Relaxed structures: F-43m CdSe(110) on Imma SiB3(010)

2 cells of CdSe(110) on 1 of SiB3(010), with [001] along [001]; the film is strained by +1.5% and −3.4% in the plane and +0.5% along its normal. The learned potential PET-MAD placed the film on the substrate, for up to three pairs of terminations. DFT then relaxed up to 6 Å on each side of the interface, with the rest of the substrate held and the rest of the film rigid, and the same atoms of each slab alone.

The interface (96 B, 22 Cd, 22 Se and 32 Si atoms), relaxed in r2SCAN+rVV10:
172
Lattice="6.1996 0 0 0 8.3524 0 0 0 61.44" pbc="T T F"
Si 6.019 2.188 6.683
Si 3.727 2.213 7.088
Si 3.08 4.143 8.037
Si 6.197 0.407 8.079
B 3.143 0.926 8.572
B 6.157 3.218 8.567
B 6.153 4.951 8.736
B 3.129 7.538 8.703
B 1.695 0.028 9.042
B 1.396 4.169 9.047
B 4.74 4.168 9.15
B 4.545 8.35 9.148
B 2.117 6.888 9.949
B 2.136 1.465 9.991
B 0.97 2.712 9.989
B 0.944 5.649 9.96
B 5.238 5.648 10.024
B 4.059 6.876 10.016
B 4.071 1.456 10.053
B 5.23 2.706 10.068
B 1.428 4.192 10.866
B 1.664 8.346 10.86
B 4.476 8.328 10.949
B 4.812 4.184 10.955
B 3.067 0.897 11.413
B 0.03 3.274 11.414
B 0.025 5.107 11.415
B 3.06 7.417 11.403
Si 3.115 4.177 11.946
Si 6.176 8.349 11.942
Si 2.706 1.936 13.128
Si 0.394 2.24 13.128
Si 0.394 6.112 13.128
Si 2.706 6.417 13.128
Si 6.184 0 14.325
Si 3.116 4.176 14.325
B 3.084 0.926 14.85
B 0.016 3.25 14.85
B 0.016 5.103 14.85
B 3.084 7.426 14.85
B 4.488 0 15.33
B 4.812 4.176 15.33
B 1.681 0 15.395
B 1.419 4.176 15.395
B 4.062 1.463 16.244
B 5.237 2.713 16.244
B 5.237 5.639 16.244
B 4.062 6.89 16.244
B 2.137 1.463 16.284
B 0.963 2.713 16.284
B 0.963 5.639 16.284
B 2.137 6.89 16.284
B 4.519 0 17.133
B 4.781 4.176 17.133
B 1.712 0 17.198
B 1.388 4.176 17.198
B 3.116 0.926 17.678
B 6.184 3.25 17.678
B 6.184 5.103 17.678
B 3.116 7.426 17.678
Si 0.016 0 18.203
Si 3.084 4.176 18.203
Si 3.494 1.936 19.4
Si 5.806 2.24 19.4
Si 5.806 6.112 19.4
Si 3.494 6.417 19.4
Si 0.016 0 20.596
Si 3.084 4.176 20.596
B 3.116 0.926 21.121
B 6.184 3.25 21.121
B 6.184 5.103 21.121
B 3.116 7.426 21.121
B 1.712 0 21.601
B 1.388 4.176 21.601
B 4.519 0 21.666
B 4.781 4.176 21.666
B 2.137 1.463 22.515
B 0.963 2.713 22.515
B 0.963 5.639 22.515
B 2.137 6.89 22.515
B 4.062 1.463 22.555
B 5.237 2.713 22.555
B 5.237 5.639 22.555
B 4.062 6.89 22.555
B 1.681 0 23.404
B 1.419 4.176 23.404
B 4.488 0 23.469
B 4.812 4.176 23.469
B 3.084 0.926 23.949
B 0.016 3.25 23.949
B 0.016 5.103 23.949
B 3.084 7.426 23.949
Si 6.184 0 24.475
Si 3.116 4.176 24.475
Si 2.706 1.936 25.671
Si 0.394 2.24 25.671
Si 0.394 6.112 25.671
Si 2.706 6.417 25.671
Si 6.172 -0.001 26.88
Si 3.112 4.177 26.863
B 3.074 0.928 27.401
B 0.012 3.246 27.376
B 0.012 5.108 27.389
B 3.073 7.425 27.412
B 4.814 4.174 27.846
B 1.672 0.001 27.95
B 4.475 0.006 27.895
B 1.409 4.176 27.92
B 2.129 1.465 28.829
B 4.046 1.472 28.788
B 0.946 2.707 28.816
B 5.237 2.703 28.763
B 0.956 5.641 28.824
B 5.224 5.639 28.776
B 4.054 6.9 28.814
B 2.128 6.896 28.85
B 4.76 4.152 29.62
B 4.518 0.033 29.702
B 1.389 4.17 29.712
B 1.684 0.01 29.76
B 3.101 0.925 30.23
B 6.165 3.286 30.163
B 6.155 5.064 30.206
B 3.114 7.458 30.271
Si 3.104 4.132 30.684
Si 6.19 8.347 30.798
Si 3.36 6.124 31.8
Si 5.825 6.249 31.814
Se 3.121 2.129 31.907
Cd 6.114 2.308 32.228
Se 1.517 5.922 33.356
Cd 0.639 0.11 33.754
Cd 3.022 1.424 34.846
Se 4.902 3.336 34.795
Se 4.648 7.675 35.155
Cd 3.437 5.379 35.432
Cd 6.156 3.367 37.133
Se 1.686 1.391 37.186
Cd 0.071 7.674 37.239
Se 1.582 5.484 37.268
Cd 3.15 1.356 39.385
Se 4.75 3.445 39.384
Cd 3.15 5.532 39.385
Se 4.75 7.621 39.384
Se 1.65 1.357 41.556
Cd 0.05 3.444 41.556
Se 1.65 5.533 41.556
Cd 0.05 7.62 41.556
Cd 3.15 1.356 43.728
Se 4.75 3.445 43.728
Cd 3.15 5.532 43.728
Se 4.75 7.621 43.728
Se 1.65 1.357 45.899
Cd 0.05 3.444 45.9
Se 1.65 5.533 45.899
Cd 0.05 7.62 45.9
Cd 3.15 1.356 48.071
Se 4.75 3.445 48.071
Cd 3.15 5.532 48.071
Se 4.75 7.621 48.071
Cd 0.099 3.455 50.182
Cd 0.099 7.631 50.182
Se 1.701 1.368 50.281
Se 1.701 5.544 50.281
Se 4.758 3.466 52.336
Se 4.758 7.642 52.336
Cd 3.156 1.378 52.542
Cd 3.156 5.554 52.542
Cd 0.523 3.467 54.001
Cd 0.523 7.643 54.001
Se 1.805 1.378 54.774
Se 1.805 5.554 54.774

The strained slab of F-43m CdSe(110) alone (22 Cd and 22 Se atoms), relaxed in r2SCAN+rVV10:
44
Lattice="6.1996 0 0 0 8.3524 0 0 0 35.84" pbc="T T F"
Se 1.922 1.462 6.874
Se 1.922 5.638 6.874
Cd 0.64 3.551 7.647
Cd 0.64 7.727 7.647
Cd 3.272 1.462 9.106
Cd 3.272 5.638 9.106
Se 4.874 3.55 9.312
Se 4.874 7.727 9.312
Se 1.817 1.452 11.368
Se 1.817 5.628 11.368
Cd 0.215 3.539 11.465
Cd 0.215 7.715 11.465
Cd 3.267 1.44 13.577
Se 4.867 3.529 13.576
Cd 3.267 5.617 13.577
Se 4.867 7.705 13.576
Se 1.767 1.441 15.748
Cd 0.167 3.529 15.748
Se 1.767 5.617 15.748
Cd 0.167 7.705 15.748
Cd 3.267 1.44 17.92
Se 4.867 3.529 17.92
Cd 3.267 5.617 17.92
Se 4.867 7.705 17.92
Se 1.767 1.441 20.091
Cd 0.167 3.529 20.092
Se 1.767 5.617 20.091
Cd 0.167 7.705 20.092
Cd 3.267 1.44 22.263
Se 4.867 3.529 22.263
Cd 3.267 5.617 22.263
Se 4.867 7.705 22.263
Cd 0.215 3.539 24.374
Cd 0.215 7.715 24.374
Se 1.817 1.452 24.473
Se 1.817 5.628 24.473
Se 4.874 3.55 26.528
Se 4.874 7.727 26.528
Cd 3.273 1.462 26.734
Cd 3.273 5.638 26.734
Cd 0.64 3.551 28.193
Cd 0.64 7.727 28.193
Se 1.922 1.462 28.966
Se 1.922 5.638 28.966
